Relaxed structures from a DFT study of Al substituting for Si at the coincidence interface of Si-terminated CoSi2(111) with β-Si3N4(0001)

They can include metastable forms and reference structures, such as a clean host or a free molecule. Learned potentials proposed many of the starting structures, and made any amorphous part.

A periodic cell (AlCo20N32Si63), relaxed in r2SCAN with the first 26 atoms held:
116
Lattice="7.5171 0 0 -3.7586 6.51 0 3.7586 -2.17 27.2728" pbc="T T T"
Si 3.755 2.171 0.519
Si 0.167 2.176 0.615
Si -1.964 5.275 0.615
Si 1.785 5.571 0.615
Si 9.728 -1.459 23.218
Si 5.142 -1.187 23.218
Si 7.67 2.648 23.218
N -0.004 4.341 23.22
N 2.367 0.247 23.263
N 6.115 1.931 23.263
N 2.783 4.335 23.263
N 8.937 -1.884 24.659
N 5.17 -0.29 24.659
N 8.434 2.176 24.659
Si 2.268 1.125 24.775
Si 5.404 1.406 24.775
N 3.755 2.171 24.774
Si 3.593 3.982 24.775
Si 9.295 -1.256 26.278
Si 5.535 -0.913 26.278
Si 7.711 2.172 26.278
Si 3.755 2.171 26.638
Co 7.246 -2.151 27.038
Co 9.51 0.845 27.038
Co 5.784 1.308 27.038
Co -0.004 4.341 27.212
Si 3.702 0.008 2.107
Si 5.642 3.197 2.107
Si 1.915 3.282 2.106
Si 7.512 -0.01 2.198
Co 0.046 2.172 2.866
Co 3.755 2.162 2.869
Co -1.9 5.371 2.871
Co 1.844 5.453 2.871
Si -0.003 4.332 3.647
Si 1.894 1.054 3.652
Si 5.65 1.103 3.65
Si 3.729 4.33 3.657
Si -0.002 2.154 5.173
Si 3.752 2.155 5.175
Si -1.888 5.403 5.177
Si 1.872 5.411 5.178
Co 1.87 1.069 5.941
Co 5.633 1.07 5.936
Co -0.009 4.32 5.944
Co 3.755 4.324 5.949
Si 3.748 -0.018 6.692
Si 7.508 -0.014 6.712
Si 1.873 3.241 6.713
Si 5.633 3.229 6.719
Si 5.614 1.031 8.223
Si 1.849 1.085 8.231
Si -0.01 4.302 8.244
Si 3.771 4.32 8.236
Co 3.706 -0.041 8.989
Co 7.502 -0.013 9.023
Co 5.657 3.182 9.038
Co 1.892 3.274 9.021
Si 3.747 2.135 9.672
Si 0.053 2.136 9.814
Si -1.93 5.367 9.758
Si 1.865 5.447 9.785
Si 3.544 -0.077 11.229
Si 5.726 3.115 11.314
Si 1.99 3.341 11.28
Si 7.526 -0.008 11.388
Co 3.813 2.024 11.922
Co 5.481 -0.79 12.12
Co 0.265 2.155 12.149
Co 5.545 5.232 12.074
Si 0.023 4.331 12.541
Si 1.972 0.903 12.881
Si 5.805 1.259 12.933
Al 3.616 4.296 12.934
Si 5.238 -1.124 14.423
Si 0.16 2.549 14.419
N -0.023 4.354 14.4
Si 5.847 5.115 14.399
N 2.333 0.304 14.51
N 6.088 1.902 14.544
N 2.774 4.306 14.567
N 5.127 -0.233 15.929
N 0.959 2.175 15.926
N 5.135 4.596 15.921
Si 2.363 1.194 15.962
Si 5.288 1.47 15.98
N 3.747 2.18 15.976
Si 3.573 3.876 15.978
Si 5.125 -1.149 17.394
N 2.347 0.233 17.406
N 6.132 1.934 17.418
Si 0.178 2.643 17.392
N -0.012 4.345 17.374
N 2.765 4.366 17.43
Si 5.937 5.034 17.386
N 5.142 -0.213 18.858
Si 2.378 1.15 18.871
Si 5.323 1.498 18.879
N 0.983 2.158 18.853
N 3.75 2.176 18.886
Si 3.551 3.879 18.881
N 5.123 4.579 18.853
Si 9.697 -1.489 20.312
Si 5.126 -1.142 20.315
N 2.355 0.223 20.333
N 6.14 1.939 20.338
Si 7.711 2.64 20.314
N -0.005 4.342 20.309
N 2.762 4.361 20.342
N 5.155 -0.225 21.78
Si 2.375 1.159 21.795
Si 5.32 1.484 21.797
N 0.976 2.155 21.777
N 3.753 2.172 21.812
Si 3.568 3.873 21.797
N 5.13 4.586 21.777

A periodic cell (AlCo20N32Si63), relaxed in r2SCAN with the first 26 atoms held:
116
Lattice="7.5171 0 0 -3.7586 6.51 0 3.7586 -2.17 27.2728" pbc="T T T"
Si 3.755 2.171 0.519
Si 0.167 2.176 0.615
Si -1.964 5.275 0.615
Si 1.785 5.571 0.615
Si 9.728 -1.459 23.218
Si 5.142 -1.187 23.218
Si 7.67 2.648 23.218
N -0.004 4.341 23.22
N 2.367 0.247 23.263
N 6.115 1.931 23.263
N 2.783 4.335 23.263
N 8.937 -1.884 24.659
N 5.17 -0.29 24.659
N 8.434 2.176 24.659
Si 2.268 1.125 24.775
Si 5.404 1.406 24.775
N 3.755 2.171 24.774
Si 3.593 3.982 24.775
Si 9.295 -1.256 26.278
Si 5.535 -0.913 26.278
Si 7.711 2.172 26.278
Si 3.755 2.171 26.638
Co 7.246 -2.151 27.038
Co 9.51 0.845 27.038
Co 5.784 1.308 27.038
Co -0.004 4.341 27.212
Si 3.703 0.014 2.107
Si 5.644 3.204 2.107
Si 1.914 3.289 2.107
Si 7.512 -0.001 2.2
Co 0.045 2.182 2.872
Co 3.757 2.169 2.866
Co -1.899 5.379 2.873
Co 1.844 5.461 2.874
Si 1.895 1.064 3.653
Si 5.65 1.112 3.654
Si -0.002 4.342 3.659
Si 3.729 4.338 3.654
Si -0.003 2.172 5.181
Si 3.753 2.169 5.172
Si -1.883 5.419 5.181
Si 1.869 5.424 5.182
Co 1.876 1.089 5.94
Co 5.626 1.083 5.941
Co 3.755 4.334 5.942
Co -0.007 4.338 5.965
Si 3.743 0.001 6.725
Si 7.511 -0.001 6.683
Si 5.632 3.244 6.725
Si 1.878 3.259 6.724
Si 1.856 1.112 8.232
Si 5.602 1.054 8.233
Si 3.781 4.33 8.234
Si -0.011 4.333 8.267
Co 3.689 -0.008 9.042
Co 7.506 -0.001 8.951
Co 5.659 3.201 9.041
Co 1.899 3.302 9.04
Si 3.751 2.167 9.724
Si 0.057 2.147 9.795
Si -1.94 5.38 9.795
Si 1.861 5.486 9.793
Si 3.549 -0.022 11.3
Si 5.74 3.086 11.302
Si 1.955 3.428 11.3
Al 7.506 -0.004 11.363
Co 3.749 2.162 11.994
Co 5.465 -0.848 12.162
Co 0.28 2.187 12.163
Co 5.5 5.16 12.163
Si -0.01 4.336 12.567
Si 1.936 0.882 12.905
Si 5.767 1.239 12.906
Si 3.543 4.376 12.903
Si 5.23 -1.129 14.418
Si 0.156 2.535 14.418
N -0.008 4.338 14.441
Si 5.867 5.097 14.418
N 2.341 0.287 14.525
N 6.085 1.887 14.525
N 2.827 4.329 14.524
N 5.145 -0.246 15.926
N 0.965 2.169 15.926
N 5.145 4.582 15.926
Si 2.366 1.185 15.966
Si 5.297 1.459 15.967
N 3.752 2.168 15.964
Si 3.593 3.86 15.966
Si 5.132 -1.158 17.392
N 2.352 0.226 17.41
N 6.135 1.928 17.41
Si 0.182 2.637 17.391
N -0.006 4.339 17.381
N 2.77 4.353 17.41
Si 5.943 5.027 17.391
N 5.151 -0.22 18.853
Si 2.379 1.144 18.873
Si 5.327 1.492 18.873
N 0.985 2.153 18.853
N 3.753 2.169 18.88
Si 3.552 3.871 18.873
N 5.123 4.574 18.854
Si 9.696 -1.492 20.313
Si 5.128 -1.146 20.313
N 2.358 0.219 20.334
N 6.141 1.936 20.334
Si 7.712 2.638 20.313
N -0.005 4.34 20.308
N 2.762 4.354 20.335
N 5.157 -0.227 21.777
Si 2.375 1.157 21.796
Si 5.321 1.483 21.796
N 0.976 2.154 21.776
N 3.754 2.17 21.809
Si 3.567 3.871 21.796
N 5.129 4.584 21.777

A periodic cell (AlCo20N32Si63), relaxed in r2SCAN with the first 26 atoms held:
116
Lattice="7.5171 0 0 -3.7586 6.51 0 3.7586 -2.17 27.2728" pbc="T T T"
Si 3.755 2.171 0.519
Si 0.167 2.176 0.615
Si -1.964 5.275 0.615
Si 1.785 5.571 0.615
Si 9.728 -1.459 23.218
Si 5.142 -1.187 23.218
Si 7.67 2.648 23.218
N -0.004 4.341 23.22
N 2.367 0.247 23.263
N 6.115 1.931 23.263
N 2.783 4.335 23.263
N 8.937 -1.884 24.659
N 5.17 -0.29 24.659
N 8.434 2.176 24.659
Si 2.268 1.125 24.775
Si 5.404 1.406 24.775
N 3.755 2.171 24.774
Si 3.593 3.982 24.775
Si 9.295 -1.256 26.278
Si 5.535 -0.913 26.278
Si 7.711 2.172 26.278
Si 3.755 2.171 26.638
Co 7.246 -2.151 27.038
Co 9.51 0.845 27.038
Co 5.784 1.308 27.038
Co -0.004 4.341 27.212
Si 3.703 0.014 2.107
Si 5.643 3.204 2.108
Si 1.915 3.289 2.107
Si 7.512 -0.001 2.2
Co 0.045 2.181 2.871
Co 3.757 2.169 2.869
Co -1.899 5.379 2.872
Co 1.844 5.462 2.873
Si 1.895 1.063 3.656
Si 5.65 1.112 3.656
Si -0.002 4.342 3.654
Si 3.729 4.338 3.656
Si -0.001 2.17 5.181
Si 3.754 2.168 5.177
Si -1.884 5.419 5.181
Si 1.871 5.426 5.182
Co 1.874 1.086 5.945
Co 5.63 1.082 5.945
Co 3.755 4.337 5.946
Co -0.006 4.338 5.954
Si 3.746 -0.001 6.721
Si 7.512 -0.001 6.705
Si 5.634 3.246 6.72
Si 1.877 3.259 6.72
Si 1.854 1.108 8.235
Si 5.609 1.054 8.235
Si 3.781 4.335 8.236
Si -0.009 4.334 8.255
Co 3.697 -0.008 9.033
Co 7.508 -0.001 9.002
Co 5.659 3.207 9.031
Co 1.898 3.3 9.03
Si 3.753 2.168 9.716
Si 0.049 2.154 9.796
Si -1.928 5.385 9.796
Si 1.862 5.476 9.795
Si 3.573 -0.01 11.292
Si 7.506 -0.004 11.348
Si 5.716 3.102 11.293
Si 1.954 3.398 11.292
Co 3.751 2.161 11.983
Co 5.547 -0.801 12.126
Co 0.279 2.092 12.126
Co 5.418 5.209 12.127
Al -0.01 4.336 12.537
Si 1.956 0.864 12.911
Si 5.775 1.265 12.912
Si 3.518 4.368 12.908
Si 5.218 -1.132 14.415
Si 0.16 2.546 14.415
Si 5.875 5.089 14.415
N 2.356 0.281 14.527
N 6.083 1.902 14.527
N -0.008 4.337 14.465
N 2.815 4.319 14.525
N 5.15 -0.242 15.924
N 0.966 2.162 15.924
N 5.139 4.585 15.924
Si 2.368 1.181 15.967
Si 5.298 1.462 15.968
N 3.752 2.168 15.966
Si 3.589 3.86 15.967
Si 5.13 -1.156 17.39
N 2.355 0.223 17.411
N 6.136 1.93 17.41
Si 0.184 2.638 17.389
N -0.006 4.338 17.388
N 2.767 4.351 17.411
Si 5.943 5.024 17.389
N 5.152 -0.218 18.853
Si 2.38 1.143 18.873
Si 5.328 1.493 18.873
N 0.986 2.152 18.852
N 3.753 2.169 18.881
Si 3.551 3.871 18.873
N 5.121 4.574 18.853
Si 9.696 -1.493 20.312
Si 5.127 -1.145 20.312
N 2.358 0.218 20.335
N 6.141 1.937 20.335
Si 7.713 2.638 20.312
N -0.005 4.34 20.309
N 2.762 4.354 20.335
N 5.157 -0.227 21.777
Si 2.375 1.157 21.795
Si 5.321 1.482 21.796
N 0.976 2.154 21.777
N 3.754 2.17 21.81
Si 3.567 3.871 21.796
N 5.129 4.584 21.777

A periodic cell (AlCo20N32Si63), relaxed in r2SCAN with the first 26 atoms held:
116
Lattice="7.5171 0 0 -3.7586 6.51 0 3.7586 -2.17 27.2728" pbc="T T T"
Si 3.755 2.171 0.519
Si 0.167 2.176 0.615
Si -1.964 5.275 0.615
Si 1.785 5.571 0.615
Si 9.728 -1.459 23.218
Si 5.142 -1.187 23.218
Si 7.67 2.648 23.218
N -0.004 4.341 23.22
N 2.367 0.247 23.263
N 6.115 1.931 23.263
N 2.783 4.335 23.263
N 8.937 -1.884 24.659
N 5.17 -0.29 24.659
N 8.434 2.176 24.659
Si 2.268 1.125 24.775
Si 5.404 1.406 24.775
N 3.755 2.171 24.774
Si 3.593 3.982 24.775
Si 9.295 -1.256 26.278
Si 5.535 -0.913 26.278
Si 7.711 2.172 26.278
Si 3.755 2.171 26.638
Co 7.246 -2.151 27.038
Co 9.51 0.845 27.038
Co 5.784 1.308 27.038
Co -0.004 4.341 27.212
Si 3.697 0.016 2.106
Si 5.639 3.204 2.106
Si 1.911 3.29 2.107
Si 7.507 0.001 2.198
Co 0.04 2.182 2.87
Co 3.751 2.17 2.87
Co -1.906 5.382 2.87
Co 1.839 5.464 2.869
Si -0.009 4.345 3.646
Si 1.888 1.065 3.658
Si 5.644 1.113 3.654
Si 3.722 4.341 3.65
Si -0.012 2.17 5.18
Si 3.741 2.17 5.178
Si -1.898 5.426 5.178
Si 1.858 5.43 5.175
Co 5.62 1.081 5.942
Co -0.017 4.343 5.94
Co 3.74 4.344 5.935
Co 1.862 1.089 5.951
Si 3.733 0.001 6.721
Si 7.5 0.001 6.718
Si 1.863 3.267 6.712
Si 5.62 3.252 6.695
Si 1.84 1.121 8.243
Si 5.596 1.058 8.234
Si -0.033 4.341 8.243
Si 3.761 4.348 8.226
Co 3.679 -0.009 9.035
Co 7.5 0.003 9.027
Co 5.631 3.212 8.974
Co 1.874 3.32 9.018
Si 3.73 2.172 9.721
Si 0.029 2.166 9.788
Si -1.944 5.374 9.81
Si 1.848 5.497 9.787
Si 3.56 -0.012 11.295
Al 5.653 3.106 11.3
Si 1.93 3.467 11.262
Si 7.497 0.005 11.381
Co 3.599 2.144 12.019
Co 5.508 -0.841 12.136
Co 0.328 2.139 12.158
Co 5.48 5.246 12.173
Si -0.015 4.342 12.547
Si 5.728 1.243 12.914
Si 3.563 4.356 12.886
Si 1.938 0.84 12.959
Si 5.25 -1.132 14.405
Si 0.174 2.52 14.414
N 0.011 4.329 14.417
Si 5.883 5.09 14.424
N 6.102 1.876 14.528
N 2.851 4.334 14.515
N 2.368 0.272 14.563
N 5.154 -0.252 15.92
N 0.979 2.169 15.93
N 5.162 4.571 15.929
Si 2.38 1.186 15.989
Si 5.31 1.453 15.969
N 3.766 2.167 15.969
Si 3.605 3.859 15.963
Si 5.141 -1.161 17.388
N 2.36 0.222 17.424
N 6.146 1.922 17.412
Si 0.191 2.635 17.393
N 0.003 4.336 17.38
N 2.781 4.352 17.407
Si 5.953 5.023 17.396
N 5.157 -0.222 18.851
Si 2.385 1.143 18.883
Si 5.334 1.489 18.874
N 0.992 2.154 18.857
N 3.759 2.167 18.882
Si 3.558 3.869 18.873
N 5.129 4.571 18.855
Si 9.7 -1.494 20.316
Si 5.132 -1.147 20.312
N 2.36 0.217 20.34
N 6.145 1.934 20.335
Si 7.716 2.637 20.314
N -0.002 4.339 20.308
N 2.766 4.353 20.333
N 5.159 -0.228 21.775
Si 2.377 1.158 21.799
Si 5.323 1.482 21.796
N 0.978 2.155 21.778
N 3.756 2.17 21.809
Si 3.568 3.871 21.797
N 5.13 4.582 21.777

A slab (AlCo20N32Si63), relaxed in r2SCAN with the first 26 atoms held:
116
Lattice="7.5171 0 0 -3.7586 6.51 0 0 0 38.84" pbc="T T F"
Si 0.153 2.648 15.513
N -0.004 4.341 15.516
Si -1.548 5.051 15.513
Si 1.383 5.323 15.513
N 2.367 0.247 15.559
N 6.115 1.93 15.559
N 2.783 4.335 15.559
N 0.917 2.176 16.954
N -2.339 4.626 16.954
N 1.41 6.22 16.954
Si 2.268 1.125 17.071
Si 5.404 1.406 17.071
N 3.755 2.171 17.07
Si 3.593 3.981 17.071
Si 0.194 2.171 18.574
Si -1.982 5.254 18.574
Si 1.775 5.597 18.574
Si 3.755 2.171 18.934
Co 1.993 0.845 19.334
Co 5.784 1.308 19.334
Co 3.487 4.359 19.334
Co -0.004 4.341 19.508
Si 7.513 0.001 20.088
Si 3.926 0.006 20.184
Si 1.795 3.105 20.184
Si 5.544 3.401 20.184
N -0.004 4.341 6.498
N 2.316 0.265 6.724
N 6.125 1.878 6.725
N 2.823 4.37 6.724
Si -0.03 2.67 6.978
Si -1.438 5.198 6.979
Si 1.456 5.154 6.979
Si 2.369 1.163 8.145
Si 5.32 1.474 8.145
Si 3.575 3.875 8.145
N 3.755 2.171 8.185
N 1.012 2.252 8.245
N -2.321 4.505 8.245
N 1.297 6.265 8.245
N 2.315 0.241 9.673
N 6.145 1.888 9.673
Si 0.178 2.627 9.724
N -0.004 4.341 9.679
N 2.804 4.382 9.673
Si -1.579 5.04 9.724
Si 1.389 5.355 9.724
Si 2.382 1.146 11.144
Si 5.329 1.494 11.144
N 3.755 2.171 11.148
Si 3.554 3.872 11.144
N 0.991 2.161 11.165
N -2.389 4.569 11.165
N 1.386 6.292 11.165
N 2.36 0.224 12.619
N 6.138 1.936 12.619
Si 0.192 2.638 12.618
N -0.004 4.341 12.608
N 2.766 4.352 12.619
Si -1.576 5.023 12.618
Si 1.374 5.362 12.618
Si 2.377 1.156 14.087
Si 5.322 1.484 14.087
N 0.976 2.151 14.074
N 3.755 2.171 14.099
Si 3.566 3.872 14.087
N -2.389 4.587 14.075
N 1.402 6.284 14.074
Si 1.885 1.034 21.671
Si 5.675 1.133 21.671
Si 3.7 4.364 21.671
Si -0.008 4.347 21.767
Co 3.804 0.015 22.444
Co 7.511 0.006 22.444
Co 1.853 3.209 22.441
Co 5.599 3.304 22.449
Si -0.037 2.171 23.23
Si 3.752 2.175 23.223
Si 1.891 5.402 23.216
Si -1.872 5.46 23.23
Si -0.004 0.011 24.754
Si 3.759 0.011 24.754
Si 1.868 3.253 24.752
Si 5.625 3.272 24.76
Co -0.014 2.179 25.522
Co 3.749 2.179 25.522
Co -1.882 5.445 25.521
Co 1.878 5.428 25.498
Si 1.869 1.101 26.3
Si 5.63 1.092 26.283
Si -0.006 4.353 26.284
Si 3.756 4.354 26.282
Si -0.01 2.196 27.831
Si 3.75 2.197 27.834
Si -1.886 5.451 27.831
Si 1.874 5.451 27.787
Co 1.871 1.11 28.605
Co 5.627 1.057 28.581
Co 0.038 4.39 28.581
Co 3.709 4.388 28.58
Si -0.003 0.024 29.392
Si 3.744 0.023 29.39
Al -1.885 3.278 29.413
Si 1.872 3.271 29.39
Si 1.87 1.12 30.907
Si 5.63 1.121 30.909
Si -0.009 4.374 30.91
Si 3.752 4.374 30.909
Co -0.006 0.035 31.682
Co 3.747 0.036 31.678
Co 1.871 3.286 31.679
Co -1.887 3.291 31.786
Si -0.003 2.2 32.349
Si 3.746 2.2 32.346
Si -1.888 5.465 32.347
Si 1.871 5.46 32.323

A slab (AlCo20N32Si63), relaxed in r2SCAN with the first 26 atoms held:
116
Lattice="7.5171 0 0 -3.7586 6.51 0 0 0 38.84" pbc="T T F"
Si 0.153 2.648 15.513
N -0.004 4.341 15.516
Si -1.548 5.051 15.513
Si 1.383 5.323 15.513
N 2.367 0.247 15.559
N 6.115 1.93 15.559
N 2.783 4.335 15.559
N 0.917 2.176 16.954
N -2.339 4.626 16.954
N 1.41 6.22 16.954
Si 2.268 1.125 17.071
Si 5.404 1.406 17.071
N 3.755 2.171 17.07
Si 3.593 3.981 17.071
Si 0.194 2.171 18.574
Si -1.982 5.254 18.574
Si 1.775 5.597 18.574
Si 3.755 2.171 18.934
Co 1.993 0.845 19.334
Co 5.784 1.308 19.334
Co 3.487 4.359 19.334
Co -0.004 4.341 19.508
Si 7.513 0.001 20.088
Si 3.926 0.006 20.184
Si 1.795 3.105 20.184
Si 5.544 3.401 20.184
N -0.004 4.341 6.499
N 2.316 0.264 6.726
N 6.125 1.879 6.726
N 2.823 4.37 6.726
Si -0.029 2.671 6.98
Si -1.438 5.198 6.98
Si 1.456 5.154 6.98
Si 2.369 1.163 8.146
Si 5.32 1.475 8.146
Si 3.575 3.875 8.146
N 3.755 2.171 8.188
N 1.012 2.252 8.246
N -2.321 4.505 8.246
N 1.297 6.265 8.246
N 2.315 0.241 9.674
N 6.146 1.889 9.674
Si 0.178 2.627 9.726
N -0.004 4.341 9.681
N 2.804 4.383 9.674
Si -1.579 5.04 9.726
Si 1.389 5.355 9.725
Si 2.382 1.146 11.145
Si 5.329 1.494 11.145
N 3.755 2.171 11.15
Si 3.554 3.872 11.145
N 0.991 2.161 11.166
N -2.389 4.569 11.166
N 1.386 6.292 11.166
N 2.36 0.224 12.62
N 6.138 1.937 12.62
Si 0.192 2.638 12.619
N -0.004 4.341 12.61
N 2.766 4.352 12.62
Si -1.576 5.023 12.619
Si 1.373 5.362 12.619
Si 2.377 1.156 14.087
Si 5.322 1.484 14.087
N 0.976 2.151 14.075
N 3.755 2.171 14.099
Si 3.565 3.872 14.087
N -2.39 4.587 14.075
N 1.402 6.284 14.075
Si 1.885 1.032 21.672
Si 5.676 1.13 21.67
Si 3.7 4.363 21.671
Si -0.005 4.345 21.767
Co 3.807 0.011 22.446
Co 7.511 0.003 22.446
Co 1.855 3.207 22.444
Co 5.601 3.301 22.446
Si -0.036 2.168 23.231
Si 3.755 2.172 23.22
Si 1.893 5.399 23.227
Si -1.871 5.456 23.228
Si 3.762 0.007 24.756
Si 7.512 0.007 24.756
Si 1.869 3.251 24.755
Si 5.627 3.268 24.756
Co -0.014 2.176 25.523
Co 3.753 2.176 25.517
Co -1.88 5.44 25.519
Co 1.878 5.424 25.516
Si 1.873 1.096 26.283
Si 5.63 1.087 26.282
Si 3.757 4.35 26.276
Si -0.005 4.351 26.284
Si -0.007 2.184 27.825
Si 3.752 2.185 27.823
Si -1.883 5.442 27.822
Si 1.875 5.439 27.82
Co 1.874 1.1 28.585
Co 5.63 1.096 28.585
Co -0.005 4.353 28.586
Co 3.756 4.352 28.578
Si -0.005 0.017 29.368
Si 3.751 0.009 29.369
Si -1.878 3.261 29.365
Si 1.869 3.265 29.364
Si 1.868 1.114 30.902
Si 5.639 1.113 30.902
Si -0.005 4.359 30.904
Si 3.754 4.368 30.863
Co 3.753 0.024 31.641
Co 1.915 3.302 31.644
Co 5.593 3.302 31.644
Co 3.754 6.49 31.65
Si 3.754 2.171 32.317
Si -1.868 5.456 32.318
Si 1.857 5.457 32.319
Al -0.005 2.194 32.468

A slab (AlCo20N32Si63), relaxed in r2SCAN with the first 26 atoms held:
116
Lattice="7.5171 0 0 -3.7586 6.51 0 0 0 38.84" pbc="T T F"
Si 0.153 2.648 15.513
N -0.004 4.341 15.516
Si -1.548 5.051 15.513
Si 1.383 5.323 15.513
N 2.367 0.247 15.559
N 6.115 1.93 15.559
N 2.783 4.335 15.559
N 0.917 2.176 16.954
N -2.339 4.626 16.954
N 1.41 6.22 16.954
Si 2.268 1.125 17.071
Si 5.404 1.406 17.071
N 3.755 2.171 17.07
Si 3.593 3.981 17.071
Si 0.194 2.171 18.574
Si -1.982 5.254 18.574
Si 1.775 5.597 18.574
Si 3.755 2.171 18.934
Co 1.993 0.845 19.334
Co 5.784 1.308 19.334
Co 3.487 4.359 19.334
Co -0.004 4.341 19.508
Si 7.513 0.001 20.088
Si 3.926 0.006 20.184
Si 1.795 3.105 20.184
Si 5.544 3.401 20.184
N -0.004 4.341 6.492
N 2.316 0.265 6.721
N 6.125 1.878 6.721
N 2.823 4.37 6.721
Si -0.03 2.671 6.974
Si -1.438 5.198 6.974
Si 1.455 5.154 6.974
Si 2.369 1.163 8.141
Si 5.32 1.474 8.141
Si 3.575 3.875 8.141
N 3.755 2.171 8.182
N 1.012 2.252 8.241
N -2.321 4.505 8.241
N 1.297 6.265 8.241
N 2.314 0.242 9.669
N 6.145 1.888 9.669
Si 0.178 2.627 9.721
N -0.004 4.341 9.675
N 2.804 4.383 9.669
Si -1.579 5.04 9.721
Si 1.389 5.355 9.721
Si 2.382 1.146 11.141
Si 5.329 1.494 11.141
N 3.755 2.171 11.145
Si 3.554 3.872 11.141
N 0.991 2.162 11.162
N -2.388 4.569 11.162
N 1.386 6.292 11.162
N 2.36 0.224 12.617
N 6.138 1.936 12.617
Si 0.192 2.638 12.616
N -0.004 4.341 12.606
N 2.766 4.352 12.617
Si -1.577 5.023 12.616
Si 1.374 5.362 12.616
Si 2.376 1.156 14.086
Si 5.323 1.484 14.086
N 0.975 2.151 14.073
N 3.755 2.171 14.098
Si 3.565 3.872 14.086
N -2.389 4.588 14.073
N 1.403 6.283 14.073
Si 1.884 1.033 21.671
Si 5.675 1.132 21.67
Si 3.699 4.364 21.67
Si -0.006 4.348 21.767
Co 3.807 0.013 22.447
Co 7.509 0.004 22.446
Co 1.854 3.21 22.443
Co 5.599 3.304 22.445
Si -0.038 2.171 23.226
Si 3.754 2.175 23.22
Si 1.891 5.401 23.229
Si -1.872 5.458 23.226
Si 3.763 0.009 24.757
Si 7.508 0.009 24.756
Si 1.868 3.258 24.755
Si 5.625 3.272 24.755
Co -0.016 2.181 25.514
Co 3.752 2.181 25.515
Co -1.883 5.442 25.514
Co 1.877 5.427 25.522
Si 1.869 1.101 26.262
Si 5.63 1.094 26.288
Si -0.009 4.351 26.29
Si 3.758 4.353 26.287
Si -0.012 2.193 27.821
Si 3.753 2.193 27.824
Si -1.885 5.445 27.821
Si 1.874 5.446 27.827
Co 1.872 1.106 28.539
Co 5.628 1.103 28.591
Co -0.007 4.36 28.592
Co 3.755 4.359 28.591
Si -0.009 0.016 29.388
Si 3.752 0.015 29.386
Si -1.884 3.27 29.376
Si 1.873 3.276 29.385
Al 1.871 1.114 30.914
Si 5.631 1.117 30.892
Si -0.007 4.37 30.894
Si 3.752 4.371 30.892
Co 3.791 0.007 31.705
Co 7.47 0.007 31.708
Co -1.886 3.285 31.662
Co 1.873 3.328 31.704
Si -0.022 2.205 32.327
Si 3.767 2.205 32.324
Si -1.887 5.435 32.327
Si 1.872 5.45 32.377

A slab (AlCo20N32Si63), relaxed in r2SCAN with the first 26 atoms held:
116
Lattice="7.5171 0 0 -3.7586 6.51 0 0 0 38.84" pbc="T T F"
Si 0.153 2.648 15.513
N -0.004 4.341 15.516
Si -1.548 5.051 15.513
Si 1.383 5.323 15.513
N 2.367 0.247 15.559
N 6.115 1.93 15.559
N 2.783 4.335 15.559
N 0.917 2.176 16.954
N -2.339 4.626 16.954
N 1.41 6.22 16.954
Si 2.268 1.125 17.071
Si 5.404 1.406 17.071
N 3.755 2.171 17.07
Si 3.593 3.981 17.071
Si 0.194 2.171 18.574
Si -1.982 5.254 18.574
Si 1.775 5.597 18.574
Si 3.755 2.171 18.934
Co 1.993 0.845 19.334
Co 5.784 1.308 19.334
Co 3.487 4.359 19.334
Co -0.004 4.341 19.508
Si 7.513 0.001 20.088
Si 3.926 0.006 20.184
Si 1.795 3.105 20.184
Si 5.544 3.401 20.184
Al 3.918 4.237 5.293
N -0.044 4.289 6.476
N 2.375 0.215 6.732
N 6.099 1.832 6.709
Si -1.687 5.11 6.692
N 2.763 4.398 6.766
Si -0.056 2.642 6.965
Si 1.307 5.136 7.021
Si 2.368 1.117 8.12
Si 5.307 1.466 8.148
N 1.003 2.228 8.225
N 3.738 2.171 8.165
Si 3.578 3.866 8.242
N -2.367 4.533 8.234
N 1.302 6.252 8.269
N 2.329 0.24 9.668
N 6.136 1.88 9.666
Si 0.174 2.614 9.711
N -0.018 4.326 9.665
N 2.765 4.368 9.701
Si -1.592 5.042 9.678
Si 1.355 5.349 9.752
Si 2.378 1.141 11.137
Si 5.323 1.496 11.146
N 3.751 2.173 11.144
N -2.393 4.578 11.149
N 0.983 2.152 11.156
Si 3.556 3.873 11.164
N 1.376 6.294 11.176
N 2.36 0.225 12.615
N 6.135 1.936 12.617
Si 0.19 2.635 12.614
N -0.006 4.338 12.602
N 2.763 4.353 12.628
Si -1.58 5.024 12.607
Si 1.368 5.36 12.628
Si 2.375 1.155 14.086
Si 5.321 1.486 14.089
N 0.973 2.15 14.071
N 3.754 2.171 14.096
Si 3.568 3.872 14.092
N -2.388 4.588 14.07
N 1.4 6.285 14.077
Si 1.887 1.032 21.673
Si 5.675 1.131 21.672
Si 3.699 4.362 21.671
Si -0.005 4.347 21.768
Co 3.808 0.013 22.447
Co 7.512 0.002 22.444
Co 1.856 3.208 22.443
Co 5.599 3.303 22.446
Si -0.037 2.17 23.226
Si 3.754 2.173 23.223
Si 1.892 5.401 23.227
Si -1.869 5.458 23.228
Si -0.006 0.01 24.754
Si 3.762 0.01 24.758
Si 1.867 3.254 24.753
Si 5.627 3.271 24.755
Co -0.015 2.179 25.512
Co 3.752 2.183 25.522
Co -1.884 5.44 25.521
Co 1.881 5.424 25.519
Si 1.867 1.1 26.283
Si 5.634 1.091 26.282
Si -0.006 4.346 26.287
Si 3.757 4.352 26.305
Si -0.01 2.185 27.81
Si 3.75 2.195 27.823
Si -1.892 5.439 27.821
Si 1.879 5.436 27.818
Co 1.882 1.096 28.584
Co 5.616 1.092 28.583
Co -0.007 4.367 28.588
Co 3.753 4.355 28.63
Si -0.008 0.024 29.357
Si 3.749 0.015 29.409
Si -1.879 3.263 29.357
Si 1.866 3.266 29.357
Si 1.868 1.108 30.867
Si 5.631 1.107 30.867
Si -0.008 4.358 30.874
Si 3.75 4.361 30.926
Co -0.008 0.047 31.633
Co -1.866 3.262 31.631
Co 1.851 3.263 31.632
Co 3.749 0.022 31.715
Si 3.751 2.205 32.258
Si -1.9 5.436 32.261
Si 1.884 5.438 32.263
